Relaxed structures: P6/mmm TaB2(10-12) on Pnma TiSi(110)

6 cells of TaB2(10-12) on 3 of TiSi(110), with [1-210] along [1-11]; the film is strained by +0.7% and −4.7% in the plane and +1.3% along its normal. The learned potential PET-MAD placed the film on the substrate, for up to three pairs of terminations. DFT then relaxed up to 6 Å on each side of the interface, with the rest of the substrate held and the rest of the film rigid, and the same atoms of each slab alone.

The strained slab of P6/mmm TaB2(10-12) alone (96 B and 48 Ta atoms), relaxed in r2SCAN+rVV10:
144
Lattice="4.9881 7.4433 0 -9.9762 7.4433 0 0 0 24" pbc="T T F"
B 1.065 1.848 6.702
B 2.728 4.329 6.702
B -3.923 5.57 6.702
B 4.391 6.81 6.702
B -2.26 8.051 6.702
B -0.597 10.532 6.702
B -0.404 1.065 6.966
B 1.259 3.546 6.966
B -5.392 4.787 6.966
B 2.921 6.027 6.966
B -3.729 7.268 6.966
B -2.067 9.749 6.966
Ta -3.542 3.454 7.576
Ta -1.879 5.936 7.576
Ta -8.53 7.176 7.576
Ta -0.217 8.417 7.576
Ta -6.867 9.657 7.576
Ta -5.205 12.138 7.576
B -1.599 1.998 7.827
B 0.063 4.479 7.827
B -6.587 5.72 7.827
B 1.726 6.96 7.827
B -4.925 8.201 7.827
B -3.262 10.682 7.827
B -1.355 3.668 8.317
B 0.308 6.149 8.317
B -6.343 7.39 8.317
B 1.97 8.631 8.317
B -4.681 9.871 8.317
B -3.018 12.352 8.317
Ta 0.492 2.29 8.954
Ta 2.155 4.771 8.954
Ta -4.496 6.012 8.954
Ta 3.818 7.252 8.954
Ta -2.833 8.493 8.954
Ta -1.17 10.974 8.954
B -2.555 4.573 9.366
B -0.892 7.054 9.366
B -7.543 8.295 9.366
B 0.77 9.535 9.366
B -5.88 10.776 9.366
B -4.218 13.257 9.366
B -4.012 3.795 9.836
B -2.349 6.276 9.836
B -9 7.517 9.836
B -0.687 8.757 9.836
B -7.338 9.998 9.836
B -5.675 12.479 9.836
Ta -2.127 2.379 10.343
Ta -0.464 4.86 10.343
Ta -7.115 6.101 10.343
Ta 1.199 7.341 10.343
Ta -5.452 8.582 10.343
Ta -3.789 11.063 10.343
B -0.223 0.967 10.812
B 1.44 3.448 10.812
B -5.211 4.689 10.812
B 3.102 5.929 10.812
B -3.548 7.17 10.812
B -1.886 9.651 10.812
B 0.005 2.653 11.294
B 1.668 5.135 11.294
B -4.983 6.375 11.294
B 3.331 7.616 11.294
B -3.32 8.856 11.294
B -1.657 11.337 11.294
Ta -3.087 4.974 11.737
Ta -1.425 7.455 11.737
Ta -8.076 8.696 11.737
Ta 0.238 9.936 11.737
Ta -6.413 11.177 11.737
Ta -4.75 13.658 11.737
B -1.2 3.55 12.227
B 0.463 6.031 12.227
B -6.188 7.271 12.227
B 2.125 8.512 12.227
B -4.525 9.752 12.227
B -2.863 12.233 12.227
B -2.619 2.745 12.707
B -0.957 5.226 12.707
B -7.607 6.467 12.707
B 0.706 7.707 12.707
B -5.945 8.948 12.707
B -4.282 11.429 12.707
Ta -0.723 1.337 13.19
Ta 0.94 3.818 13.19
Ta -5.711 5.059 13.19
Ta 2.602 6.299 13.19
Ta -4.048 7.54 13.19
Ta -2.386 10.021 13.19
B -3.811 3.647 13.638
B -2.148 6.128 13.638
B -8.799 7.369 13.638
B -0.486 8.609 13.638
B -7.136 9.85 13.638
B -5.474 12.331 13.638
B -3.585 5.336 14.111
B -1.922 7.817 14.111
B -8.573 9.057 14.111
B -0.259 10.298 14.111
B -6.91 11.538 14.111
B -5.247 14.02 14.111
Ta -1.688 3.928 14.578
Ta -0.025 6.409 14.578
Ta -6.676 7.649 14.578
Ta 1.638 8.89 14.578
Ta -5.013 10.13 14.578
Ta -3.35 12.611 14.578
B 0.202 2.527 15.061
B 1.865 5.008 15.061
B -4.786 6.249 15.061
B 3.527 7.49 15.061
B -3.123 8.73 15.061
B -1.461 11.211 15.061
B -1.248 1.755 15.525
B 0.415 4.236 15.525
B -6.236 5.477 15.525
B 2.077 6.717 15.525
B -4.574 7.958 15.525
B -2.911 10.439 15.525
Ta -4.309 4.023 15.957
Ta -2.647 6.504 15.957
Ta -9.298 7.745 15.957
Ta -0.984 8.985 15.957
Ta -7.635 10.226 15.957
Ta -5.972 12.707 15.957
B -2.498 2.688 16.709
B -0.835 5.169 16.709
B -7.486 6.409 16.709
B 0.828 7.65 16.709
B -5.823 8.89 16.709
B -4.16 11.371 16.709
B -2.244 4.332 16.923
B -0.582 6.813 16.923
B -7.233 8.053 16.923
B 1.081 9.294 16.923
B -5.57 10.534 16.923
B -3.907 13.015 16.923
Ta -0.313 2.967 17.26
Ta 1.349 5.448 17.26
Ta -5.301 6.688 17.26
Ta 3.012 7.929 17.26
Ta -3.639 9.169 17.26
Ta -1.976 11.65 17.26
